Relaxed surfaces of BaIrO2 (Cmcm)

Miller indices refer to the conventional cell with roughly a = 5.7 Å, b = 9.6 Å, c = 5.2 Å. A slab's termination, or an adsorbate's site, needn't be the most stable one. Unless it was free, the lattice is the bulk crystal's, which may come from another functional.

A (110) slab (16 Ba, 16 Ir and 32 O atoms), relaxed in r2SCAN with the first 32 atoms held:
64
Lattice="5.1649 0 0 0 10.9958 0 0 0 33.783" pbc="T T F"
Ba 1.291 0.626 12.767
Ba 1.291 6.124 12.767
O 1.291 3.395 12.894
O 1.291 8.893 12.894
O 3.874 1.911 13.791
O 3.874 7.409 13.791
Ir 0 3.327 14.458
Ir 2.582 3.327 14.458
Ir 0 8.825 14.458
Ir 2.582 8.825 14.458
O 1.291 4.743 15.125
O 1.291 10.241 15.125
O 3.874 3.259 16.021
O 3.874 8.757 16.021
Ba 3.874 0.53 16.148
Ba 3.874 6.028 16.148
Ba 1.291 3.568 17.635
Ba 1.291 9.065 17.635
O 1.291 0.838 17.762
O 1.291 6.336 17.762
O 3.874 4.853 18.658
O 3.874 10.351 18.658
Ir 0 0.771 19.325
Ir 2.582 0.771 19.325
Ir 0 6.269 19.325
Ir 2.582 6.269 19.325
O 1.291 2.186 19.992
O 1.291 7.684 19.992
O 3.874 0.703 20.889
O 3.874 6.201 20.889
Ba 3.874 3.472 21.015
Ba 3.874 8.97 21.015
O 1.291 0.507 8.037
O 1.291 6.005 8.037
Ba 1.291 3.313 8.143
Ba 1.291 8.811 8.143
O 3.874 4.474 8.901
O 3.874 9.972 8.901
Ir 2.584 0.397 9.577
Ir 5.163 0.397 9.577
Ir 2.584 5.895 9.577
Ir 5.163 5.895 9.577
O 1.291 1.827 10.261
O 1.291 7.325 10.261
O 3.874 0.328 11.153
O 3.874 5.825 11.153
Ba 3.874 3.109 11.335
Ba 3.874 8.607 11.335
Ba 1.291 0.989 22.448
Ba 1.291 6.487 22.448
O 1.291 3.77 22.63
O 1.291 9.268 22.63
O 3.874 2.271 23.522
O 3.874 7.769 23.522
Ir 0.002 3.7 24.206
Ir 2.58 3.7 24.206
Ir 0.002 9.198 24.206
Ir 2.58 9.198 24.206
O 1.291 5.122 24.882
O 1.291 10.62 24.882
Ba 3.874 0.785 25.64
Ba 3.874 6.283 25.64
O 3.874 3.591 25.746
O 3.874 9.089 25.746

A (112) slab (24 Ba, 24 Ir and 48 O atoms), relaxed in r2SCAN with the first 32 atoms held:
96
Lattice="10.9958 0 0 0.3853 11.0203 0 0 0 28.8624" pbc="T T F"
O 4.082 0.016 12.463
O 9.58 0.016 12.463
Ba 0.241 4.622 12.942
Ba 5.738 4.622 12.942
O 3.009 4.734 12.883
O 8.507 4.734 12.883
Ir 5.498 1.21 13.291
Ir 10.996 1.21 13.291
Ir 2.942 6.72 13.291
Ir 8.44 6.72 13.291
Ba 5.643 8.819 13.639
Ba 11.141 8.819 13.639
O 2.874 8.707 13.698
O 8.372 8.707 13.698
O 1.416 2.405 14.119
O 6.914 2.405 14.119
O 1.526 6.736 14.744
O 7.024 6.736 14.744
Ba 2.797 0.322 15.223
Ba 8.295 0.322 15.223
O 0.068 0.434 15.164
O 5.566 0.434 15.164
Ir 5.498 2.421 15.572
Ir 10.996 2.421 15.572
Ir 2.942 7.931 15.572
Ir 8.44 7.931 15.572
Ba 2.701 4.519 15.92
Ba 8.199 4.519 15.92
O 5.43 4.407 15.98
O 10.928 4.407 15.98
O 4.357 9.125 16.4
O 9.855 9.125 16.4
O 5.536 8.602 7.447
O 11.035 8.602 7.447
O 3.631 2.934 7.601
O 9.128 2.933 7.601
Ba 0.357 2.061 8.564
Ba 5.855 2.061 8.564
Ir 2.946 4.146 8.715
Ir 8.444 4.146 8.715
Ir 0.581 9.541 8.825
Ir 6.078 9.541 8.825
Ba 5.637 6.342 8.941
Ba 11.134 6.342 8.941
O 2.877 6.149 9.128
O 8.375 6.149 9.128
O 1.838 10.969 9.655
O 7.336 10.969 9.655
O 1.516 4.355 10.161
O 7.014 4.355 10.161
Ba 3.283 8.998 10.759
Ba 8.781 8.998 10.759
O 0.614 9.092 10.781
O 6.112 9.092 10.781
Ir 0.004 0.023 11.007
Ir 5.502 0.023 11.007
Ir 2.948 5.494 10.991
Ir 8.446 5.494 10.992
O 5.404 2.019 11.398
O 10.902 2.019 11.398
Ba 2.716 2.191 11.606
Ba 8.214 2.191 11.606
O 4.371 6.678 11.833
O 9.869 6.678 11.833
O 4.068 2.463 17.029
O 9.566 2.463 17.029
Ba 5.724 6.95 17.256
Ba 11.222 6.95 17.256
O 3.036 7.122 17.465
O 8.534 7.122 17.465
Ir 5.491 3.647 17.871
Ir 10.989 3.647 17.871
Ir 2.938 9.119 17.855
Ir 8.435 9.119 17.855
O 2.328 0.049 18.081
O 7.826 0.049 18.081
Ba 5.157 0.144 18.104
Ba 10.655 0.144 18.104
O 1.425 4.786 18.701
O 6.923 4.786 18.701
O 1.489 9.192 19.208
O 6.987 9.192 19.208
O 5.563 2.992 19.734
O 11.061 2.992 19.734
Ba 2.803 2.799 19.921
Ba 8.301 2.799 19.921
Ir 2.746 10.62 20.037
Ir 8.244 10.62 20.037
Ir 5.494 4.995 20.147
Ir 10.992 4.995 20.147
Ba 2.585 7.08 20.299
Ba 8.083 7.08 20.299
O 4.809 6.208 21.261
O 10.307 6.208 21.261
O 2.903 0.539 21.415
O 8.401 0.539 21.415

A (010) slab (24 Ba, 24 Ir and 48 O atoms), relaxed in r2SCAN with the first 32 atoms held:
96
Lattice="5.1649 0 0 0 22.7492 0 0 0 28.0856" pbc="T T F"
Ba 3.874 2.844 12.605
Ba 3.874 8.531 12.605
Ba 3.874 14.218 12.605
Ba 3.874 19.906 12.605
O 1.291 1.303 13.176
O 1.291 4.384 13.176
O 1.291 6.99 13.176
O 1.291 10.071 13.176
O 1.291 12.678 13.176
O 1.291 15.759 13.176
O 1.291 18.365 13.176
O 1.291 21.446 13.176
Ir 0 0 14.043
Ir 2.582 0 14.043
Ir 0 5.687 14.043
Ir 2.582 5.687 14.043
Ir 0 11.375 14.043
Ir 2.582 11.375 14.043
Ir 0 17.062 14.043
Ir 2.582 17.062 14.043
O 3.874 1.303 14.909
O 3.874 4.384 14.909
O 3.874 6.99 14.909
O 3.874 10.071 14.909
O 3.874 12.678 14.909
O 3.874 15.759 14.909
O 3.874 18.365 14.909
O 3.874 21.446 14.909
Ba 1.291 2.844 15.48
Ba 1.291 8.531 15.48
Ba 1.291 14.218 15.48
Ba 1.291 19.906 15.48
Ba 3.874 0 8.094
Ba 3.874 5.688 8.094
Ba 3.874 11.375 8.094
Ba 3.874 17.062 8.094
O 1.291 1.532 8.499
O 1.291 4.157 8.498
O 1.291 7.219 8.499
O 1.291 9.844 8.498
O 1.291 12.906 8.499
O 1.291 15.532 8.498
O 1.291 18.594 8.499
O 1.291 21.219 8.498
Ir 0.004 2.844 9.313
Ir 2.578 2.844 9.313
Ir 0.004 8.532 9.313
Ir 2.578 8.532 9.313
Ir 0.004 14.219 9.313
Ir 2.578 14.219 9.313
Ir 0.004 19.906 9.313
Ir 2.578 19.906 9.313
O 3.874 1.515 10.188
O 3.874 4.173 10.189
O 3.874 7.203 10.188
O 3.874 9.861 10.189
O 3.874 12.89 10.188
O 3.874 15.548 10.189
O 3.874 18.577 10.188
O 3.874 21.235 10.189
Ba 1.291 0 10.821
Ba 1.291 5.687 10.821
Ba 1.291 11.374 10.821
Ba 1.291 17.062 10.821
Ba 3.874 0 17.264
Ba 3.874 5.688 17.264
Ba 3.874 11.375 17.264
Ba 3.874 17.062 17.264
O 1.291 1.514 17.897
O 1.291 4.172 17.897
O 1.291 7.201 17.897
O 1.291 9.859 17.897
O 1.291 12.888 17.897
O 1.291 15.547 17.897
O 1.291 18.576 17.897
O 1.291 21.234 17.897
Ir 2.587 2.843 18.773
Ir 5.161 2.843 18.773
Ir 2.587 8.53 18.773
Ir 5.161 8.53 18.773
Ir 2.587 14.218 18.773
Ir 5.161 14.218 18.773
Ir 2.587 19.905 18.773
Ir 5.161 19.905 18.773
O 3.874 1.53 19.587
O 3.874 4.156 19.587
O 3.874 7.218 19.587
O 3.874 9.843 19.587
O 3.874 12.905 19.587
O 3.874 15.53 19.587
O 3.874 18.592 19.587
O 3.874 21.218 19.587
Ba 1.291 0 19.992
Ba 1.291 5.687 19.992
Ba 1.291 11.374 19.992
Ba 1.291 17.062 19.992

A (111) slab (24 Ba, 24 Ir and 48 O atoms), relaxed in r2SCAN with the first 32 atoms held:
96
Lattice="10.9958 0 0 0.3853 14.1942 0 0 0 25.4005" pbc="T T F"
Ba 2.701 5.858 11.442
Ba 8.199 5.858 11.442
Ba 5.643 12.955 11.442
Ba 11.141 12.955 11.442
O 5.43 5.771 11.535
O 10.928 5.771 11.535
O 2.874 12.868 11.535
O 8.372 12.868 11.535
Ir 5.498 3.759 11.787
Ir 10.996 3.759 11.787
Ir 2.942 10.856 11.787
Ir 8.44 10.856 11.787
O 0.068 1.747 12.039
O 5.566 1.747 12.039
O 3.009 8.844 12.039
O 8.507 8.844 12.039
Ba 2.797 1.66 12.131
Ba 8.295 1.66 12.131
Ba 0.241 8.757 12.131
Ba 5.738 8.757 12.131
O 4.082 4.241 13.158
O 9.58 4.241 13.158
O 1.526 11.338 13.158
O 7.024 11.338 13.158
Ir 5.498 5.638 13.558
Ir 10.996 5.638 13.558
Ir 2.942 12.735 13.558
Ir 8.44 12.735 13.558
O 1.416 7.035 13.958
O 6.914 7.035 13.958
O 4.357 14.132 13.958
O 9.855 14.132 13.958
O 3.036 5.073 7.947
O 8.533 5.073 7.947
O 0.48 12.17 7.947
O 5.978 12.17 7.947
O 5.379 1.892 7.973
O 10.877 1.892 7.973
O 2.823 8.988 7.973
O 8.321 8.988 7.973
Ba 2.659 2.327 8.118
Ba 8.157 2.326 8.118
Ba 5.601 9.424 8.118
Ba 11.098 9.423 8.118
Ir 2.734 6.89 8.301
Ir 8.231 6.89 8.301
Ir 5.675 13.988 8.301
Ir 11.173 13.988 8.301
Ba 5.582 5.121 8.881
Ba 11.08 5.121 8.881
Ba 3.026 12.219 8.881
Ba 8.524 12.219 8.881
O 4.007 0.602 9.624
O 9.505 0.602 9.625
O 1.451 7.699 9.624
O 6.948 7.699 9.624
Ir 5.494 1.906 9.986
Ir 10.992 1.906 9.986
Ir 2.938 9.002 9.986
Ir 8.436 9.002 9.986
O 1.475 3.323 10.373
O 6.973 3.323 10.373
O 4.417 10.42 10.372
O 9.915 10.42 10.372
O 2.388 2.367 14.896
O 7.886 2.367 14.895
O 5.329 9.464 14.896
O 10.827 9.464 14.896
Ba 5.204 2.662 14.987
Ba 10.702 2.662 14.987
Ba 2.648 9.76 14.988
Ba 8.146 9.76 14.988
Ir 2.572 0.458 15.324
Ir 8.069 0.458 15.324
Ir 5.513 7.555 15.323
Ir 11.011 7.555 15.323
O 5.555 5.544 15.552
O 11.053 5.544 15.552
O 2.999 12.642 15.552
O 8.496 12.642 15.552
Ba 2.8 5.831 16.19
Ba 8.298 5.832 16.19
Ba 5.742 12.928 16.189
Ba 11.24 12.928 16.189
O 1.187 1.044 16.578
O 6.685 1.044 16.578
O 4.129 8.141 16.578
O 9.627 8.141 16.578
Ir 2.443 2.581 16.868
Ir 7.941 2.581 16.868
Ir 5.384 9.678 16.868
Ir 10.882 9.678 16.868
O 2.984 3.874 17.927
O 8.483 3.874 17.926
O 0.428 10.97 17.927
O 5.927 10.971 17.927

A (221) slab (40 Ba, 40 Ir and 80 O atoms), relaxed in r2SCAN with the first 60 atoms held:
160
Lattice="10.9958 0 0 0.3853 22.8385 0 0 0 26.7387" pbc="T T F"
O 0.068 2.838 12.119
O 5.566 2.838 12.119
O 3.009 14.257 12.119
O 8.507 14.257 12.119
Ba 2.797 2.784 12.234
Ba 8.295 2.784 12.234
Ba 0.241 14.203 12.234
Ba 5.738 14.203 12.234
O 1.416 8.461 12.303
O 6.914 8.461 12.303
O 4.357 19.88 12.303
O 9.855 19.88 12.303
O 4.082 5.556 12.409
O 9.58 5.556 12.409
Ir 5.498 7.008 12.356
Ir 10.996 7.008 12.356
O 1.526 16.975 12.409
O 7.024 16.975 12.409
Ir 2.942 18.428 12.356
Ir 8.44 18.428 12.356
Ba 2.701 11.233 12.478
Ba 8.199 11.233 12.478
Ba 5.643 22.652 12.478
Ba 11.141 22.652 12.478
O 5.43 11.179 12.593
O 10.928 11.179 12.593
O 2.874 22.598 12.593
O 8.372 22.598 12.593
Ir 5.498 9.344 13.457
Ir 10.996 9.344 13.457
Ir 2.942 20.764 13.457
Ir 8.44 20.764 13.457
O 5.566 7.51 14.321
O 11.064 7.51 14.321
O 3.009 18.929 14.321
O 8.507 18.929 14.321
Ba 2.797 7.456 14.436
Ba 8.295 7.456 14.436
Ba 5.738 18.875 14.436
Ba 11.236 18.875 14.436
O 3.972 1.714 14.505
O 9.47 1.714 14.505
O 1.416 13.133 14.505
O 6.914 13.133 14.505
Ir 2.556 0.261 14.558
Ir 8.054 0.261 14.558
O 4.082 10.228 14.611
O 9.58 10.228 14.611
Ir 5.498 11.681 14.558
Ir 10.996 11.681 14.558
O 1.526 21.647 14.611
O 7.024 21.647 14.611
Ba 5.257 4.486 14.68
Ba 10.755 4.486 14.68
Ba 2.701 15.905 14.68
Ba 8.199 15.905 14.68
O 2.489 4.432 14.794
O 7.986 4.432 14.794
O 5.43 15.851 14.794
O 10.928 15.851 14.794
O 2.655 7.337 7.643
O 8.153 7.337 7.643
O 5.596 18.756 7.643
O 11.094 18.756 7.643
O 4.243 10.57 8.088
O 9.741 10.57 8.089
O 1.686 21.99 8.088
O 7.184 21.99 8.088
Ba 2.449 1.72 8.177
Ba 7.947 1.72 8.178
O 5.227 1.812 8.208
O 10.725 1.812 8.208
Ba 5.391 13.141 8.178
Ba 10.889 13.141 8.178
O 2.671 13.232 8.208
O 8.169 13.232 8.208
Ir 3.075 8.927 8.26
Ir 8.573 8.927 8.26
Ir 0.519 20.347 8.259
Ir 6.017 20.347 8.259
Ir 5.338 0.008 9.064
Ir 10.836 0.008 9.064
Ir 2.784 11.428 9.064
Ir 8.282 11.428 9.064
Ir 5.395 2.359 10.135
Ir 10.893 2.359 10.135
O 1.383 3.74 10.061
O 6.881 3.74 10.061
Ba 2.708 6.205 10.072
Ba 8.206 6.205 10.072
Ba 0.261 9.448 10.066
Ba 5.759 9.448 10.066
O 3.056 9.745 10.077
O 8.554 9.745 10.077
Ir 2.84 13.778 10.135
Ir 8.337 13.778 10.135
O 4.326 15.16 10.062
O 9.823 15.16 10.062
Ba 5.649 17.627 10.073
Ba 11.147 17.627 10.073
Ba 3.202 20.867 10.065
Ba 8.7 20.867 10.065
O 0.5 21.163 10.077
O 5.998 21.163 10.077
O 3.926 0.949 10.207
O 9.424 0.949 10.207
O 1.372 12.368 10.206
O 6.869 12.367 10.206
O 5.467 6.526 10.428
O 10.965 6.526 10.428
O 2.91 17.945 10.427
O 8.408 17.945 10.427
Ir 5.52 4.673 11.252
Ir 11.018 4.673 11.252
Ir 2.964 16.092 11.252
Ir 8.462 16.092 11.252
Ir 2.573 2.624 15.741
Ir 8.071 2.624 15.741
Ir 5.514 14.043 15.741
Ir 11.012 14.043 15.741
Ba 5.395 0.733 16.491
Ba 10.893 0.733 16.491
Ba 2.839 12.152 16.49
Ba 8.337 12.152 16.49
O 2.636 0.722 16.55
O 8.134 0.722 16.55
O 5.578 12.141 16.551
O 11.076 12.141 16.551
O 4.11 6.378 16.671
O 9.608 6.378 16.671
Ba 5.442 9.209 16.667
Ba 10.94 9.209 16.667
O 1.553 17.797 16.671
O 7.051 17.797 16.671
Ba 2.886 20.627 16.666
Ba 8.384 20.627 16.666
Ir 2.603 5.032 16.759
Ir 8.1 5.032 16.759
Ir 5.544 16.451 16.759
Ir 11.042 16.451 16.759
O 1.165 3.568 16.894
O 6.663 3.568 16.894
O 4.106 14.987 16.894
O 9.604 14.987 16.894
O 2.511 9.392 17.547
O 8.009 9.392 17.547
O 5.452 20.811 17.547
O 10.95 20.811 17.547
Ir 2.819 7.564 17.684
Ir 8.317 7.564 17.684
Ir 5.76 18.983 17.684
Ir 11.258 18.983 17.684
Ba 5.559 5.322 18.534
Ba 11.057 5.322 18.534
Ba 3.003 16.741 18.534
Ba 8.501 16.741 18.534
O 2.771 5.726 18.645
O 8.269 5.726 18.645
O 5.712 17.145 18.645
O 11.21 17.145 18.645

A (312) slab (32 Ba, 32 Ir and 64 O atoms), relaxed in r2SCAN with the first 52 atoms held:
128
Lattice="14.1994 0 0 6.3862 12.9061 0 0 0 27.2023" pbc="T T F"
Ir 7.025 2.297 11.338
Ir 12.172 5.523 11.338
Ir 17.318 8.75 11.338
Ir 8.265 11.976 11.338
O 9.035 2.538 11.482
O 5.128 8.991 11.482
Ba 2.022 2.574 11.569
Ba 12.315 9.027 11.569
O 13.607 4.152 11.76
O 9.7 10.606 11.76
O 3.711 4.597 12.425
O 14.004 11.051 12.425
Ba 15.296 6.176 12.617
Ba 11.389 12.629 12.617
O 8.283 6.212 12.703
O 18.576 12.665 12.703
Ir 0 0 12.847
Ir 5.146 3.227 12.847
Ir 10.293 6.453 12.847
Ir 15.439 9.68 12.847
O 2.009 0.241 12.991
O 12.302 6.694 12.991
Ba 9.197 0.277 13.077
Ba 5.29 6.73 13.077
O 6.581 1.856 13.269
O 16.874 8.309 13.269
O 10.886 2.301 13.934
O 6.979 8.754 13.934
Ba 8.271 3.879 14.125
Ba 18.563 10.332 14.125
O 15.458 3.915 14.212
O 11.551 10.368 14.212
Ir 12.321 0.93 14.355
Ir 3.268 4.156 14.355
Ir 8.414 7.383 14.355
Ir 13.561 10.609 14.355
O 5.277 4.397 14.499
O 15.57 10.85 14.499
Ba 12.464 4.433 14.586
Ba 8.558 10.886 14.586
O 9.849 6.012 14.777
O 20.142 12.465 14.777
O 3.861 0.004 15.442
O 14.153 6.457 15.442
Ba 1.245 1.582 15.633
Ba 11.538 8.036 15.633
O 8.433 1.618 15.72
O 4.526 8.072 15.72
Ir 10.442 1.859 15.864
Ir 15.588 5.086 15.864
Ir 6.535 8.312 15.864
Ir 11.682 11.539 15.864
O 14.74 4.963 7.997
O 10.834 11.416 7.997
O 12.775 0.095 8.098
O 8.869 6.548 8.098
O 3.137 2.227 8.162
O 13.43 8.68 8.162
Ba 1.309 0.224 8.339
O 9.015 0.182 8.264
O 5.109 6.635 8.264
Ba 11.602 6.677 8.339
Ir 1.984 3.624 8.531
Ir 12.276 10.077 8.531
Ir 11.027 0.279 8.578
Ba 5.767 0.716 8.644
Ir 7.12 6.731 8.578
Ba 16.059 7.169 8.643
O 7.465 2.717 9.396
O 17.757 9.17 9.396
Ba 4.925 4.35 9.684
O 12.068 4.391 9.656
O 8.162 10.844 9.656
Ba 15.218 10.803 9.684
Ir 8.939 1.374 9.798
Ir 14.085 4.604 9.808
Ir 5.032 7.827 9.798
Ir 10.178 11.057 9.808
O 16.05 4.934 10.051
O 12.143 11.387 10.051
Ba 8.989 4.831 10.259
Ba 19.281 11.284 10.259
O 10.255 0 10.388
O 6.348 6.453 10.388
O 0.424 0.456 10.881
O 10.716 6.909 10.881
O 4.987 2.048 11.157
Ba 11.973 2.115 11.186
O 15.28 8.501 11.157
Ba 8.066 8.568 11.186
Ba 5.495 2.042 16.016
O 12.48 2.108 16.046
Ba 15.787 8.495 16.016
O 8.573 8.561 16.046
O 2.844 3.7 16.321
O 13.137 10.153 16.321
O 7.213 4.156 16.814
O 17.505 10.609 16.814
Ba 4.572 5.778 16.943
Ba 14.865 12.231 16.943
O 11.71 5.675 17.151
O 7.804 12.128 17.152
Ir 8.528 2.782 17.404
Ir 13.675 6.005 17.394
Ir 4.622 9.235 17.404
Ir 9.769 12.458 17.394
O 15.692 6.219 17.547
Ba 8.635 6.259 17.518
O 11.785 12.672 17.547
Ba 18.928 12.712 17.518
O 10.003 1.439 17.807
O 6.096 7.892 17.807
Ba 11.701 3.441 18.559
Ir 6.44 3.878 18.625
Ba 7.794 9.894 18.559
Ir 16.733 10.331 18.625
Ir 1.284 0.532 18.672
Ir 11.577 6.985 18.672
Ba 1.959 3.932 18.863
O 8.452 3.974 18.938
Ba 12.251 10.386 18.863
O 18.745 10.427 18.938
O 14.33 1.929 19.04
O 10.423 8.382 19.04
O 4.692 4.061 19.104
O 14.985 10.514 19.104
O 13.02 5.646 19.205
O 9.113 12.099 19.205

A (131) slab (40 Ba, 40 Ir and 80 O atoms), relaxed in r2SCAN with the first 64 atoms held:
160
Lattice="15.0869 0 0 4.7585 15.1107 0 0 0 27.4339" pbc="T T F"
Ir 6.246 7.198 11.538
Ir 13.789 7.198 11.538
Ir 4.853 14.753 11.538
Ir 12.397 14.753 11.538
O 4.937 2.773 12.131
O 12.48 2.773 12.131
O 3.544 10.329 12.131
O 11.088 10.329 12.131
Ba 3.393 5.414 12.245
Ba 10.937 5.414 12.245
Ba 9.544 12.969 12.245
Ba 17.088 12.969 12.245
O 7.786 1.533 12.258
O 15.33 1.533 12.258
O 6.394 9.089 12.258
O 13.937 9.089 12.258
Ir 5.87 1.082 12.75
Ir 13.414 1.082 12.75
Ir 4.478 8.637 12.75
Ir 12.021 8.637 12.75
O 3.954 0.631 13.242
O 11.498 0.631 13.242
O 10.105 8.186 13.242
O 17.649 8.186 13.242
Ba 6.955 4.305 13.255
Ba 14.498 4.305 13.255
Ba 5.562 11.86 13.255
Ba 13.106 11.86 13.255
O 5.411 6.946 13.37
O 12.955 6.946 13.37
O 11.562 14.501 13.37
O 19.106 14.501 13.37
Ir 4.102 2.521 13.963
Ir 11.645 2.521 13.963
Ir 10.253 10.077 13.963
Ir 17.796 10.077 13.963
O 8.944 5.653 14.556
O 16.487 5.653 14.556
O 7.551 13.208 14.556
O 15.095 13.208 14.556
Ba 1.249 0.738 14.671
Ba 8.793 0.738 14.671
O 4.25 4.412 14.684
O 11.793 4.412 14.684
Ba 7.4 8.293 14.671
Ba 14.944 8.293 14.671
O 10.401 11.968 14.684
O 17.944 11.968 14.684
Ir 2.334 3.961 15.176
Ir 9.877 3.961 15.176
Ir 8.485 11.516 15.176
Ir 16.028 11.516 15.176
O 7.961 3.51 15.667
O 15.505 3.51 15.667
Ba 3.418 7.184 15.681
Ba 10.962 7.184 15.681
O 6.569 11.065 15.667
O 14.112 11.065 15.667
Ba 9.569 14.739 15.681
Ba 17.113 14.739 15.681
O 3.267 2.269 15.795
O 10.811 2.269 15.795
O 9.418 9.825 15.795
O 16.962 9.825 15.795
O 3.425 4.558 7.46
O 10.968 4.557 7.461
O 9.57 12.113 7.458
O 17.113 12.113 7.458
Ir 4.073 2.851 8.079
Ir 11.616 2.851 8.079
Ir 10.217 10.408 8.081
Ir 17.76 10.408 8.081
Ba 4.749 6.566 8.517
Ba 12.293 6.566 8.517
Ba 10.899 14.118 8.514
Ba 18.443 14.118 8.514
O 5.041 1.338 8.551
O 12.584 1.338 8.551
O 3.642 8.896 8.556
O 11.185 8.896 8.556
Ir 2.498 4.347 9.183
Ir 10.042 4.346 9.183
Ir 8.645 11.903 9.184
Ir 16.188 11.903 9.184
O 7 7.512 9.7
O 14.543 7.512 9.7
O 5.608 15.072 9.701
O 13.152 15.072 9.701
O 2.305 6.259 9.832
O 9.848 6.259 9.832
O 8.461 13.816 9.832
O 16.004 13.816 9.832
Ba 6.815 2.733 9.971
Ba 14.358 2.733 9.971
Ba 5.419 10.293 9.975
Ba 12.963 10.293 9.975
Ir 7.982 5.809 10.243
Ir 15.526 5.809 10.243
Ir 6.59 13.363 10.239
Ir 14.133 13.363 10.239
O 6.057 5.338 10.729
O 13.6 5.338 10.729
O 4.664 12.892 10.732
O 12.208 12.892 10.732
Ba 2.946 1.321 10.787
Ba 10.489 1.321 10.786
Ba 9.09 8.882 10.791
Ba 16.633 8.882 10.791
O 1.415 4.138 10.895
O 8.958 4.139 10.895
O 7.565 11.691 10.901
O 15.108 11.691 10.901
Ir 8.115 5.388 16.399
Ir 15.658 5.388 16.399
Ir 6.723 12.944 16.397
Ir 14.267 12.944 16.397
O 6.849 0.811 16.895
O 14.392 0.811 16.895
O 5.457 8.363 16.895
O 13 8.363 16.895
O 8.281 7.241 17.198
O 15.825 7.241 17.198
O 6.89 14.796 17.195
O 14.434 14.796 17.195
Ba 4.904 3.825 17.607
Ba 12.447 3.825 17.607
Ba 11.055 11.381 17.602
Ba 18.599 11.381 17.602
Ir 6.379 6.818 17.711
Ir 13.923 6.819 17.711
Ir 4.987 14.375 17.708
Ir 12.531 14.375 17.708
Ba 1.294 2.483 18.034
Ba 8.837 2.483 18.034
Ba 7.448 10.037 18.031
Ba 14.992 10.037 18.031
O 4.455 6.488 18.099
O 11.998 6.488 18.099
O 10.607 14.044 18.098
O 18.15 14.044 18.098
O 7.324 5.129 18.226
O 14.867 5.13 18.226
O 5.932 12.686 18.223
O 13.476 12.686 18.223
Ir 5.974 0.874 18.704
Ir 13.517 0.874 18.704
Ir 4.581 8.429 18.703
Ir 12.125 8.429 18.703
O 2.844 4.021 18.937
O 10.387 4.021 18.938
O 8.996 11.576 18.936
O 16.539 11.576 18.936
Ba 2.093 6.135 19.386
Ba 9.636 6.135 19.386
Ba 8.245 13.69 19.385
Ba 15.788 13.69 19.385
O 5.442 2.094 19.832
O 12.986 2.094 19.832
O 4.049 9.65 19.83
O 11.592 9.65 19.83
